Relaxed structures from a DFT study of these cases:
- the reaction O-H* + MoO2Cl2 → O-MoO2Cl* + HCl at a full inhibitor layer of acetylacetone (enol) (bound by Hacac + OH* → C5H7O2* + H2O; 3.6 per nm²), less one molecule per cell, on amorphous Al2O3 with 7.2 OH per nm²
- MoO2Cl2 adsorbed on a full inhibitor layer of acetylacetone (enol) (bound by Hacac + OH* → C5H7O2* + H2O; 3.6 per nm²), less one molecule per cell, on amorphous Al2O3 with 7.2 OH per nm²
- the reaction [C5H7O2]* + MoO2Cl2 → Cl* + [C5H7O2]MoO2Cl* at a full inhibitor layer of acetylacetone (enol) (bound by Hacac + OH* → C5H7O2* + H2O; 3.6 per nm²), less one molecule per cell, on amorphous Al2O3 with 7.2 OH per nm²
- the reaction O-H* + MoO2Cl2 → O-MoO2Cl* + HCl at a full inhibitor layer of acetylacetone (enol) (bound by Hacac + OH* → C5H7O2* + H2O; 3.6 per nm²) on amorphous Al2O3 with 7.2 OH per nm²
- the reaction [C5H7O2]* + MoO2Cl2 → Cl* + [C5H7O2]MoO2Cl* at a full inhibitor layer of acetylacetone (enol) (bound by Hacac + OH* → C5H7O2* + H2O; 3.6 per nm²) on amorphous Al2O3 with 7.2 OH per nm²
- MoO2Cl2 adsorbed on a full inhibitor layer of acetylacetone (enol) (bound by Hacac + OH* → C5H7O2* + H2O; 3.6 per nm²) on amorphous Al2O3 with 7.2 OH per nm²

They can include metastable forms and reference structures, such as a clean host or a free molecule. Learned potentials proposed many of the starting structures, and made any amorphous part.

A slab (Al36C15H32O64), relaxed in r2SCAN+rVV10 with the first 52 atoms held:
147
Lattice="10.3634 0 0 -0.0736 10.699 0 0 0 30" pbc="T T F"
H 0.559 4.656 6
H 9.607 0.713 6.199
H 5.632 10.403 6.731
O 0.467 5.129 6.829
O 9.748 10.666 6.761
H 9.216 6.821 7.071
O 5.081 10.394 7.52
H 5.85 3.325 7.611
H 1.074 0.032 7.696
O 8.667 6.339 7.703
O 9.895 2.857 7.856
O 7.309 9.059 7.923
O 7.394 1.112 8.008
O 5.21 2.731 8.013
O 2.407 3.369 8.13
Al 9.449 4.684 8.081
Al 1.776 5.05 8.104
O 2.843 6.349 8.106
Al 8.641 10.293 8.097
O 1.708 0.529 8.281
Al 1.059 2.227 8.485
Al 5.694 1.061 8.626
O 7.882 4.029 8.639
O 9.609 8.793 8.656
Al 8.473 2.212 8.85
Al 5.698 9.097 8.78
Al 8.071 7.672 8.858
O 3.776 9.044 9.201
Al 3.864 3.176 9.336
O 0.419 4.942 9.326
O 9.387 0.712 9.424
Al 3.141 7.388 9.432
O 4.031 1.361 9.509
O 6.329 7.542 9.528
Al 2.936 10.63 9.5
O 5.972 10.427 9.972
Al 6.879 4.149 10.114
O 0.801 2.328 10.245
O 5.134 4.168 10.174
Al 10.305 8.272 10.16
O 1.593 7.613 10.329
O 9.011 7.104 10.36
O 7.605 2.534 10.503
O 2.728 4.054 10.619
Al 0.226 0.58 10.739
O 4.096 6.629 10.674
Al 0.954 4.024 10.781
O 1.936 10.629 10.955
O 7.274 5.504 11.122
Al 5.875 6.843 11.183
O 9.971 9.604 11.252
Al 4.009 4.947 11.604
Al 5.901 10.114 11.639
Al 8.884 5.951 11.721
O 10.025 4.574 11.917
Al 8.028 1.829 12.084
Al 2.003 7.264 12.069
O 9.714 1.263 12.225
O 6.43 8.445 12.194
O 4.392 10.483 12.499
O 6.835 0.623 12.557
O 2.496 5.649 12.552
O 5.228 5.988 12.619
O 0.267 7.399 12.616
O 4.557 3.532 12.721
Al 2.547 10.395 12.686
Al 10.098 9.104 12.894
O 2.717 8.54 13.069
O 7.734 3.163 13.189
O 2.355 1.367 13.381
O 8.616 5.92 13.593
O 0.837 10.225 13.579
Al 6.058 3.289 13.741
Al 0.321 1.194 13.767
Al 3.531 2.566 13.804
Al 9.586 4.312 13.78
Al 7.128 8.45 13.877
Al 5.395 0.212 14.006
O 0.361 2.954 14.031
O 8.883 8.524 14.018
Al 2.307 5.319 14.279
Al 5.171 6.113 14.323
Al 10.015 6.99 14.389
O 5.091 1.881 14.47
H 1.206 3.24 14.487
O 0.591 5.486 14.5
O 6.717 9.973 14.692
O 2.733 3.743 14.797
O 6.538 7.116 14.838
O 6.048 4.655 14.85
O 3.517 6.556 14.873
Al 2.896 8.313 14.933
O 4.017 9.882 14.942
O 9.359 1.019 15.076
O 1.003 8.067 15.142
Al 7.574 5.565 15.328
O 8.742 4.142 15.442
H 0.634 8.822 15.621
Al 7.947 0.058 15.809
H 4.176 9.881 15.901
O 7.364 1.769 16.065
Al 9.058 2.546 16.11
O 9.118 6.635 16.087
O 0.517 2.517 16.609
H 6.663 1.975 16.686
O 3.083 8.493 16.741
O 9.122 9.832 16.831
H 3.03 2.837 16.942
H 0.992 5.168 16.866
H 1.284 6.897 16.977
O 6.821 5.689 17.071
H 2.758 1.12 17.186
C 9.614 6.237 17.236
H 3.314 7.658 17.15
O 6.565 10.324 17.209
C 0.716 6.078 17.411
C 2.592 2.109 17.63
C 1.12 2.344 17.712
H 0.795 8.807 17.931
O 8.685 2.674 17.981
C 9.11 9.467 18.064
C 7.405 5.762 18.184
C 8.792 5.925 18.304
C 6.709 9.794 18.349
H 0.961 5.95 18.465
H 3.072 2.142 18.607
H 4.69 9.175 18.553
C 0.085 9.185 18.667
C 7.958 9.389 18.841
C 0.448 2.352 18.944
C 9.431 2.52 19.005
H 0.488 10.139 19.024
C 5.464 9.645 19.168
H 9.257 5.752 19.264
H 5.999 4.683 19.354
C 6.535 5.633 19.397
H 5.782 6.424 19.364
H 5.089 10.638 19.429
H 0.016 8.506 19.517
H 8.033 9 19.846
H 1.01 2.216 19.857
H 5.63 9.077 20.083
C 8.72 2.5 20.326
H 7.096 5.708 20.327
H 8.08 1.614 20.363
H 8.069 3.371 20.403
H 9.409 2.477 21.168

A slab (Al36C15Cl2H32MoO66), relaxed in r2SCAN+rVV10 with the first 52 atoms held:
152
Lattice="10.3634 0 0 -0.0736 10.699 0 0 0 30" pbc="T T F"
H 0.559 4.656 6
H 9.607 0.713 6.199
H 5.632 10.403 6.731
O 0.467 5.129 6.829
O 9.748 10.666 6.761
H 9.216 6.821 7.071
O 5.081 10.394 7.52
H 5.85 3.325 7.611
H 1.074 0.032 7.696
O 8.667 6.339 7.703
O 9.895 2.857 7.856
O 7.309 9.059 7.923
O 7.394 1.112 8.008
O 5.21 2.731 8.013
O 2.407 3.369 8.13
Al 9.449 4.684 8.081
Al 1.776 5.05 8.104
O 2.843 6.349 8.106
Al 8.641 10.293 8.097
O 1.708 0.529 8.281
Al 1.059 2.227 8.485
Al 5.694 1.061 8.626
O 7.882 4.029 8.639
O 9.609 8.793 8.656
Al 8.473 2.212 8.85
Al 5.698 9.097 8.78
Al 8.071 7.672 8.858
O 3.776 9.044 9.201
Al 3.864 3.176 9.336
O 0.419 4.942 9.326
O 9.387 0.712 9.424
Al 3.141 7.388 9.432
O 4.031 1.361 9.509
O 6.329 7.542 9.528
Al 2.936 10.63 9.5
O 5.972 10.427 9.972
Al 6.879 4.149 10.114
O 0.801 2.328 10.245
O 5.134 4.168 10.174
Al 10.305 8.272 10.16
O 1.593 7.613 10.329
O 9.011 7.104 10.36
O 7.605 2.534 10.503
O 2.728 4.054 10.619
Al 0.226 0.58 10.739
O 4.096 6.629 10.674
Al 0.954 4.024 10.781
O 1.936 10.629 10.955
O 7.274 5.504 11.122
Al 5.875 6.843 11.183
O 9.971 9.604 11.252
Al 4.009 4.947 11.604
Al 5.91 10.1 11.64
Al 8.879 5.953 11.731
O 10.043 4.592 11.918
Al 8.026 1.826 12.081
Al 1.992 7.265 12.073
O 9.711 1.242 12.237
O 6.444 8.445 12.216
O 4.392 10.462 12.505
O 6.837 0.61 12.561
O 2.505 5.661 12.559
O 5.22 5.993 12.618
O 0.273 7.422 12.635
O 4.566 3.514 12.705
Al 2.546 10.387 12.675
Al 10.057 9.106 12.881
O 2.722 8.547 13.064
O 7.728 3.163 13.158
O 2.354 1.332 13.401
O 8.645 5.934 13.592
O 0.811 10.2 13.608
Al 6.069 3.257 13.743
Al 0.31 1.19 13.788
Al 3.528 2.559 13.784
Al 9.639 4.348 13.786
Al 7.134 8.454 13.923
Al 5.395 0.198 13.997
O 0.389 2.959 13.994
O 8.89 8.531 14.045
Al 2.329 5.33 14.288
Al 5.198 6.099 14.326
Al 10.018 7.014 14.439
O 5.061 1.852 14.46
H 1.231 3.238 14.466
O 0.623 5.527 14.52
O 6.698 9.984 14.722
O 2.742 3.746 14.761
O 6.061 4.636 14.82
O 6.563 7.09 14.842
O 3.542 6.578 14.883
Al 2.915 8.284 14.899
O 4.051 9.774 14.993
O 9.407 1.007 15.142
H 0.739 9.058 15.106
O 1.046 8.136 15.193
Al 7.59 5.54 15.34
O 8.802 4.156 15.415
Al 7.838 0.193 15.833
O 7.36 1.962 15.844
H 4.305 9.851 15.925
Al 9.123 2.569 16.1
O 9.112 6.615 16.122
H 6.632 2.195 16.426
O 0.573 2.704 16.586
H 3.025 1.632 16.92
H 1.264 6.844 16.914
O 2.988 8.427 16.871
O 8.758 9.84 16.924
H 1.046 5.109 16.973
O 6.863 5.439 17.062
O 6.397 0.143 17.169
H 3.041 3.359 17.157
C 9.621 6.141 17.246
H 2.142 8.684 17.255
C 0.73 6.055 17.425
O 5.483 8.039 17.371
C 2.689 2.424 17.598
C 1.198 2.417 17.656
O 8.737 2.369 17.94
O 3.852 5.932 18.035
C 7.487 5.307 18.15
H 0.03 8.409 18.118
C 8.635 9.587 18.181
C 8.844 5.645 18.274
Mo 4.184 7.558 18.336
C 6.403 10.533 18.396
H 0.993 6.035 18.481
H 3.13 2.27 18.58
H 4.384 0.062 18.759
C 9.842 9.017 18.829
C 0.535 2.124 18.853
C 9.513 2.169 18.944
C 7.518 9.893 18.943
H 6.91 3.559 19.12
H 0.132 9.848 19.112
H 5.697 4.838 19.201
H 9.355 5.377 19.189
C 5.332 0.242 19.268
C 6.762 4.633 19.267
H 5.397 1.324 19.429
H 1.114 1.915 19.741
H 9.617 8.439 19.723
Cl 2.534 8.671 19.677
H 7.516 9.631 19.991
H 7.844 1.677 20.196
H 7.148 4.91 20.246
H 5.259 10.436 20.231
C 8.867 2.032 20.29
Cl 5.377 7.437 20.335
H 8.85 3.011 20.777
H 9.435 1.357 20.93

A slab (Al36C15Cl2H32MoO66), relaxed in r2SCAN+rVV10 with the first 52 atoms held:
152
Lattice="10.3634 0 0 -0.0736 10.699 0 0 0 30" pbc="T T F"
H 0.559 4.656 6
H 9.607 0.713 6.199
H 5.632 10.403 6.731
O 0.467 5.129 6.829
O 9.748 10.666 6.761
H 9.216 6.821 7.071
O 5.081 10.394 7.52
H 5.85 3.325 7.611
H 1.074 0.032 7.696
O 8.667 6.339 7.703
O 9.895 2.857 7.856
O 7.309 9.059 7.923
O 7.394 1.112 8.008
O 5.21 2.731 8.013
O 2.407 3.369 8.13
Al 9.449 4.684 8.081
Al 1.776 5.05 8.104
O 2.843 6.349 8.106
Al 8.641 10.293 8.097
O 1.708 0.529 8.281
Al 1.059 2.227 8.485
Al 5.694 1.061 8.626
O 7.882 4.029 8.639
O 9.609 8.793 8.656
Al 8.473 2.212 8.85
Al 5.698 9.097 8.78
Al 8.071 7.672 8.858
O 3.776 9.044 9.201
Al 3.864 3.176 9.336
O 0.419 4.942 9.326
O 9.387 0.712 9.424
Al 3.141 7.388 9.432
O 4.031 1.361 9.509
O 6.329 7.542 9.528
Al 2.936 10.63 9.5
O 5.972 10.427 9.972
Al 6.879 4.149 10.114
O 0.801 2.328 10.245
O 5.134 4.168 10.174
Al 10.305 8.272 10.16
O 1.593 7.613 10.329
O 9.011 7.104 10.36
O 7.605 2.534 10.503
O 2.728 4.054 10.619
Al 0.226 0.58 10.739
O 4.096 6.629 10.674
Al 0.954 4.024 10.781
O 1.936 10.629 10.955
O 7.274 5.504 11.122
Al 5.875 6.843 11.183
O 9.971 9.604 11.252
Al 4.009 4.947 11.604
Al 5.907 10.104 11.637
Al 8.881 5.949 11.729
O 10.037 4.578 11.926
Al 8.033 1.834 12.086
Al 1.998 7.26 12.06
O 6.443 8.449 12.213
O 9.715 1.252 12.253
O 4.393 10.484 12.492
O 6.834 0.621 12.558
O 2.497 5.652 12.552
O 5.228 5.994 12.615
O 0.281 7.417 12.631
O 4.565 3.533 12.724
Al 2.544 10.411 12.672
Al 10.088 9.112 12.89
O 2.733 8.549 13.028
O 7.738 3.172 13.174
O 2.349 1.365 13.375
O 8.63 5.943 13.589
O 0.836 10.217 13.589
Al 0.315 1.189 13.818
Al 3.527 2.564 13.799
Al 6.07 3.272 13.757
Al 9.594 4.329 13.8
Al 7.143 8.458 13.912
Al 5.42 0.215 13.977
O 8.9 8.535 14.038
O 0.355 2.953 14.079
Al 2.311 5.316 14.28
Al 5.189 6.101 14.317
Al 10.021 7.01 14.412
O 5.068 1.861 14.459
H 1.208 3.243 14.524
O 0.604 5.512 14.518
O 6.726 9.989 14.71
O 2.731 3.742 14.784
O 6.056 4.653 14.842
Al 2.929 8.284 14.839
O 3.532 6.565 14.851
O 6.534 7.119 14.86
O 4.083 9.765 14.938
O 9.406 1.025 15.199
O 1.076 8.097 15.17
O 8.744 4.18 15.437
Al 7.572 5.574 15.36
H 0.727 8.962 15.44
Al 7.857 0.167 15.856
O 7.321 1.918 15.857
H 4.329 9.871 15.868
Al 9.052 2.599 16.148
O 9.101 6.667 16.095
H 6.579 2.146 16.424
O 0.438 2.893 16.768
O 3.161 8.362 16.799
Cl 1.798 0.177 16.934
H 1.091 5.418 16.864
H 2.393 9.729 17.039
O 8.773 9.86 17.015
O 6.354 0.016 17.147
H 2.868 3.293 17.058
O 6.837 5.565 17.094
H 1.182 7.15 17.074
C 9.597 6.286 17.255
C 0.702 6.253 17.455
C 0.956 2.905 17.929
O 8.519 2.467 17.97
C 2.425 3.141 18.04
O 3.825 5.812 17.981
C 7.44 5.572 18.199
Mo 3.834 7.481 18.233
C 8.809 5.866 18.303
C 8.658 9.719 18.292
H 0.099 8.585 18.375
C 6.358 10.52 18.397
H 2.89 2.286 18.537
H 0.938 6.085 18.504
O 5.445 7.936 18.488
H 4.316 0.006 18.64
H 2.614 4.019 18.66
C 9.872 9.235 19.014
C 7.518 10.041 19.013
C 9.202 2.505 19.056
C 0.206 2.715 19.097
C 5.228 0.177 19.214
H 5.839 4.56 19.175
H 9.303 5.676 19.245
H 0.139 10.098 19.248
H 5.265 1.25 19.431
C 6.667 5.221 19.427
H 6.251 6.146 19.836
H 9.618 8.724 19.942
H 0.712 2.732 20.053
Cl 2.656 7.992 20.129
H 7.51 9.861 20.079
H 7.381 2.341 20.172
H 7.309 4.779 20.185
H 5.115 10.332 20.157
C 8.454 2.29 20.341
H 8.693 1.302 20.737
H 8.753 3.023 21.092

A slab (Al36C15ClH31MoO66), relaxed in r2SCAN+rVV10 with the first 52 atoms held:
150
Lattice="10.3634 0 0 -0.0736 10.699 0 0 0 30" pbc="T T F"
H 0.559 4.656 6
H 9.607 0.713 6.199
H 5.632 10.403 6.731
O 0.467 5.129 6.829
O 9.748 10.666 6.761
H 9.216 6.821 7.071
O 5.081 10.394 7.52
H 5.85 3.325 7.611
H 1.074 0.032 7.696
O 8.667 6.339 7.703
O 9.895 2.857 7.856
O 7.309 9.059 7.923
O 7.394 1.112 8.008
O 5.21 2.731 8.013
O 2.407 3.369 8.13
Al 9.449 4.684 8.081
Al 1.776 5.05 8.104
O 2.843 6.349 8.106
Al 8.641 10.293 8.097
O 1.708 0.529 8.281
Al 1.059 2.227 8.485
Al 5.694 1.061 8.626
O 7.882 4.029 8.639
O 9.609 8.793 8.656
Al 8.473 2.212 8.85
Al 5.698 9.097 8.78
Al 8.071 7.672 8.858
O 3.776 9.044 9.201
Al 3.864 3.176 9.336
O 0.419 4.942 9.326
O 9.387 0.712 9.424
Al 3.141 7.388 9.432
O 4.031 1.361 9.509
O 6.329 7.542 9.528
Al 2.936 10.63 9.5
O 5.972 10.427 9.972
Al 6.879 4.149 10.114
O 0.801 2.328 10.245
O 5.134 4.168 10.174
Al 10.305 8.272 10.16
O 1.593 7.613 10.329
O 9.011 7.104 10.36
O 7.605 2.534 10.503
O 2.728 4.054 10.619
Al 0.226 0.58 10.739
O 4.096 6.629 10.674
Al 0.954 4.024 10.781
O 1.936 10.629 10.955
O 7.274 5.504 11.122
Al 5.875 6.843 11.183
O 9.971 9.604 11.252
Al 4.009 4.947 11.604
Al 5.908 10.104 11.64
Al 8.879 5.953 11.725
O 10.033 4.587 11.916
Al 8.029 1.828 12.083
Al 1.999 7.263 12.066
O 9.714 1.255 12.231
O 6.438 8.445 12.213
O 4.397 10.474 12.507
O 6.84 0.611 12.566
O 2.499 5.653 12.552
O 5.227 5.991 12.617
O 0.279 7.418 12.633
O 4.569 3.525 12.714
Al 2.546 10.404 12.676
Al 10.091 9.114 12.894
O 2.725 8.547 13.051
O 7.734 3.163 13.175
O 2.364 1.363 13.386
O 8.628 5.936 13.588
O 0.843 10.225 13.578
Al 6.069 3.278 13.744
Al 0.326 1.198 13.775
Al 3.536 2.571 13.798
Al 9.612 4.336 13.781
Al 7.133 8.453 13.91
Al 5.41 0.214 13.996
O 0.378 2.964 14.005
O 8.89 8.537 14.032
Al 2.316 5.328 14.282
Al 5.187 6.106 14.321
Al 10.012 7.005 14.409
O 5.082 1.869 14.469
H 1.218 3.245 14.475
O 0.606 5.513 14.507
O 6.706 9.978 14.729
O 2.744 3.753 14.779
O 6.06 4.65 14.835
O 3.529 6.581 14.852
O 6.54 7.111 14.861
Al 2.898 8.305 14.879
O 4.019 9.83 14.971
O 9.401 1.018 15.112
O 1.037 8.096 15.177
O 8.775 4.157 15.427
Al 7.582 5.556 15.352
H 0.653 8.879 15.596
Al 7.915 0.122 15.829
O 7.374 1.868 15.949
H 4.222 9.912 15.913
Al 9.102 2.569 16.104
O 9.102 6.641 16.093
H 6.656 2.098 16.544
O 0.559 2.625 16.589
O 3.105 8.37 16.79
H 0.995 5.161 16.927
H 1.26 6.889 16.931
O 8.987 9.82 16.865
H 2.929 1.501 16.952
H 3.062 3.232 17.139
O 6.846 5.534 17.083
C 9.6 6.236 17.247
O 6.496 10.601 17.247
C 0.704 6.095 17.419
C 2.661 2.333 17.613
C 1.173 2.432 17.686
O 8.715 2.567 17.967
O 3.707 5.796 17.953
H 0.431 8.517 18.092
C 9.002 9.668 18.147
C 7.428 5.586 18.196
Mo 3.828 7.474 18.166
C 8.801 5.871 18.307
O 5.476 7.864 18.295
H 0.96 6.02 18.475
C 6.686 10.361 18.475
H 3.109 2.184 18.594
C -0.049 9.261 18.723
H 0.609 10.138 18.731
C 0.501 2.317 18.907
H 4.602 10.569 18.877
C 9.478 2.414 18.982
C 7.919 9.916 18.975
H 5.682 4.827 19.15
H 9.29 5.679 19.252
C 6.637 5.269 19.424
C 5.55 10.643 19.409
H 10.227 8.885 19.74
H 5.717 0.973 19.774
H 1.068 2.165 19.815
H 6.455 6.198 19.971
H 8.023 9.734 20.036
H 7.199 4.605 20.079
H 7.744 2.198 20.214
Cl 2.838 8.051 20.158
C 8.814 2.354 20.327
H 5.548 9.974 20.268
H 9.242 1.555 20.933
H 8.984 3.292 20.863

A slab (Al36C15Cl2H32MoO66), relaxed in r2SCAN+rVV10 with the first 52 atoms held:
152
Lattice="10.3634 0 0 -0.0736 10.699 0 0 0 30" pbc="T T F"
H 0.559 4.656 6
H 9.607 0.713 6.199
H 5.632 10.403 6.731
O 0.467 5.129 6.829
O 9.748 10.666 6.761
H 9.216 6.821 7.071
O 5.081 10.394 7.52
H 5.85 3.325 7.611
H 1.074 0.032 7.696
O 8.667 6.339 7.703
O 9.895 2.857 7.856
O 7.309 9.059 7.923
O 7.394 1.112 8.008
O 5.21 2.731 8.013
O 2.407 3.369 8.13
Al 9.449 4.684 8.081
Al 1.776 5.05 8.104
O 2.843 6.349 8.106
Al 8.641 10.293 8.097
O 1.708 0.529 8.281
Al 1.059 2.227 8.485
Al 5.694 1.061 8.626
O 7.882 4.029 8.639
O 9.609 8.793 8.656
Al 8.473 2.212 8.85
Al 5.698 9.097 8.78
Al 8.071 7.672 8.858
O 3.776 9.044 9.201
Al 3.864 3.176 9.336
O 0.419 4.942 9.326
O 9.387 0.712 9.424
Al 3.141 7.388 9.432
O 4.031 1.361 9.509
O 6.329 7.542 9.528
Al 2.936 10.63 9.5
O 5.972 10.427 9.972
Al 6.879 4.149 10.114
O 0.801 2.328 10.245
O 5.134 4.168 10.174
Al 10.305 8.272 10.16
O 1.593 7.613 10.329
O 9.011 7.104 10.36
O 7.605 2.534 10.503
O 2.728 4.054 10.619
Al 0.226 0.58 10.739
O 4.096 6.629 10.674
Al 0.954 4.024 10.781
O 1.936 10.629 10.955
O 7.274 5.504 11.122
Al 5.875 6.843 11.183
O 9.971 9.604 11.252
Al 4.009 4.947 11.604
Al 5.991 10.108 11.629
Al 8.896 5.944 11.741
O 9.996 4.503 11.96
Al 1.956 7.227 12.034
Al 8.058 1.837 12.092
O 9.781 1.35 12.245
O 6.419 8.47 12.25
O 4.456 10.554 12.354
O 2.411 5.612 12.512
O 6.958 0.547 12.629
O 5.226 5.973 12.609
O 0.207 7.379 12.601
O 4.556 3.541 12.691
Al 2.648 10.39 12.689
O 2.699 8.525 12.938
Al 10.116 9.139 12.926
O 2.405 1.563 13.074
O 7.743 3.174 13.218
Al 0.698 1.356 13.527
O 8.541 5.903 13.61
O 0.868 10.32 13.556
Al 6.039 3.434 13.675
Al 5.274 0.288 13.925
Al 3.524 2.664 13.852
Al 9.389 4.223 13.88
Al 7.064 8.603 13.981
O 8.826 8.599 13.989
Al 2.193 5.319 14.255
Al 5.078 6.178 14.307
Al 9.949 6.947 14.35
O 0.023 2.729 14.43
O 5.153 1.964 14.463
O 0.46 5.379 14.514
O 3.534 10.213 14.552
O 3.415 6.584 14.743
O 2.774 3.84 14.812
O 6.446 7.199 14.823
Al 2.821 8.328 14.797
O 5.966 4.73 14.854
O 6.302 10.004 14.939
O 0.982 8.008 14.995
H 0.698 3.036 15.076
H 3.141 0.051 15.26
Al 7.453 5.692 15.363
O 8.459 4.179 15.55
H 0.732 8.617 15.715
H 6.507 2.127 15.797
O 9.034 6.738 16.033
Cl 2.05 1.308 16.155
O 7.231 1.718 16.309
O 3.183 8.495 16.508
Al 6.678 10.669 16.601
H 3.789 9.215 16.692
Al 8.688 2.92 16.75
O 8.109 9.561 16.772
H 1.002 5.939 16.92
O 0.44 9.639 16.978
O 6.69 5.947 17.073
O 9.542 1.289 17.222
O 0.051 3.574 17.16
C 9.443 6.708 17.277
H 2.471 4.033 17.429
H 1.066 7.607 17.42
O 5.066 10.481 17.406
C 0.536 6.669 17.582
Mo 9.439 10.311 17.697
H 2.624 0.321 18.093
C 7.15 6.458 18.125
C 0.565 3.656 18.312
C 8.526 6.706 18.312
O 8.043 3.409 18.385
C 2.05 3.787 18.404
H 2.933 9.393 18.529
C 4.649 0.029 18.584
O 7.449 0.288 18.57
H 0.675 6.377 18.622
H 2.456 2.811 18.687
H 5.418 7.46 18.764
C 3.147 10.431 18.805
H 2.341 4.511 19.166
C 6.152 6.772 19.194
H 8.898 6.871 19.314
C 8.745 3.66 19.436
C 10.133 3.665 19.48
H 5.604 5.867 19.465
C 6.794 0.547 19.636
C 5.408 0.508 19.651
H 2.849 10.633 19.832
Cl 9.978 9.75 19.876
H 6.606 7.22 20.077
H 0.254 3.83 20.433
H 4.897 0.704 20.582
H 6.967 3.577 20.621
H 8.469 1.318 20.73
C 7.959 4.022 20.662
H 7.837 5.108 20.684
C 7.536 0.789 20.911
H 7.723 10.525 21.355
H 6.915 1.335 21.62
H 8.474 3.729 21.576

A slab (Al36C15Cl2H32MoO66), relaxed in r2SCAN+rVV10 with the first 52 atoms held:
152
Lattice="10.3634 0 0 -0.0736 10.699 0 0 0 30" pbc="T T F"
H 0.559 4.656 6
H 9.607 0.713 6.199
H 5.632 10.403 6.731
O 0.467 5.129 6.829
O 9.748 10.666 6.761
H 9.216 6.821 7.071
O 5.081 10.394 7.52
H 5.85 3.325 7.611
H 1.074 0.032 7.696
O 8.667 6.339 7.703
O 9.895 2.857 7.856
O 7.309 9.059 7.923
O 7.394 1.112 8.008
O 5.21 2.731 8.013
O 2.407 3.369 8.13
Al 9.449 4.684 8.081
Al 1.776 5.05 8.104
O 2.843 6.349 8.106
Al 8.641 10.293 8.097
O 1.708 0.529 8.281
Al 1.059 2.227 8.485
Al 5.694 1.061 8.626
O 7.882 4.029 8.639
O 9.609 8.793 8.656
Al 8.473 2.212 8.85
Al 5.698 9.097 8.78
Al 8.071 7.672 8.858
O 3.776 9.044 9.201
Al 3.864 3.176 9.336
O 0.419 4.942 9.326
O 9.387 0.712 9.424
Al 3.141 7.388 9.432
O 4.031 1.361 9.509
O 6.329 7.542 9.528
Al 2.936 10.63 9.5
O 5.972 10.427 9.972
Al 6.879 4.149 10.114
O 0.801 2.328 10.245
O 5.134 4.168 10.174
Al 10.305 8.272 10.16
O 1.593 7.613 10.329
O 9.011 7.104 10.36
O 7.605 2.534 10.503
O 2.728 4.054 10.619
Al 0.226 0.58 10.739
O 4.096 6.629 10.674
Al 0.954 4.024 10.781
O 1.936 10.629 10.955
O 7.274 5.504 11.122
Al 5.875 6.843 11.183
O 9.971 9.604 11.252
Al 4.009 4.947 11.604
Al 5.99 10.1 11.621
Al 8.9 5.945 11.743
O 10.003 4.5 11.963
Al 1.951 7.224 12.036
Al 8.049 1.838 12.088
O 9.773 1.359 12.234
O 6.42 8.459 12.227
O 4.45 10.545 12.331
O 2.426 5.62 12.532
O 6.947 0.55 12.615
O 5.221 5.981 12.613
O 0.198 7.368 12.584
O 4.55 3.551 12.713
Al 2.648 10.389 12.697
O 2.685 8.525 12.942
Al 10.131 9.131 12.932
O 2.409 1.559 13.109
O 7.749 3.168 13.22
Al 0.689 1.368 13.491
O 8.541 5.9 13.604
O 0.859 10.338 13.565
Al 6.046 3.419 13.685
Al 5.267 0.288 13.896
Al 3.527 2.666 13.882
Al 9.411 4.224 13.886
Al 7.068 8.569 13.943
O 8.822 8.597 13.975
Al 2.196 5.336 14.275
Al 5.082 6.174 14.313
Al 9.935 6.945 14.351
O 5.155 1.952 14.457
O 0.09 2.731 14.45
O 0.46 5.389 14.511
O 3.542 10.213 14.534
O 2.713 3.822 14.819
O 3.426 6.602 14.784
O 6.452 7.191 14.816
Al 2.811 8.344 14.811
O 5.97 4.722 14.854
O 6.316 9.982 14.876
H 0.834 3.084 15
O 0.957 8.021 14.955
H 3.21 0.07 15.275
Al 7.459 5.684 15.371
O 8.485 4.181 15.536
H 0.708 8.606 15.7
H 6.527 2.183 15.935
O 9.021 6.745 16.033
O 7.301 1.71 16.287
Cl 2.384 1.273 16.424
O 3.105 8.554 16.53
Al 6.755 10.663 16.453
Al 8.765 2.95 16.748
H 3.002 9.465 16.815
H 1 5.977 16.932
O 0.418 9.675 16.889
O 8.12 9.651 16.932
O 9.652 1.351 17.108
O 6.686 5.917 17.066
O 0.084 3.662 17.22
C 9.429 6.712 17.284
H 1.033 7.651 17.42
H 2.479 4.15 17.608
C 0.52 6.704 17.586
Mo 9.534 10.424 17.738
O 5.491 10.536 17.66
C 7.143 6.408 18.132
O 8.042 3.4 18.348
C 8.513 6.674 18.319
C 0.553 3.684 18.397
H 3.13 0.191 18.465
C 2.027 3.856 18.554
H 0.667 6.423 18.628
H 3.434 9.208 18.74
H 2.452 2.883 18.818
H 5.425 7.399 18.814
C 5.092 10.513 18.886
O 8.041 0.497 19.035
C 3.653 10.221 19.097
C 6.142 6.673 19.21
H 8.885 6.826 19.323
C 8.7 3.535 19.446
H 2.265 4.563 19.351
H 5.576 5.763 19.418
C 10.086 3.581 19.534
Cl 0.068 9.734 19.791
C 5.964 0.026 20.012
C 7.332 0.314 20.066
H 6.592 7.064 20.12
H 3.362 10.316 20.14
H 0.175 3.666 20.513
H 6.996 3.039 20.627
C 7.854 3.712 20.667
H 7.46 4.732 20.667
H 5.38 10.648 20.962
C 7.988 0.415 21.416
H 8.871 1.047 21.361
H 8.416 3.562 21.587
H 8.247 10.118 21.719
H 7.292 0.785 22.168
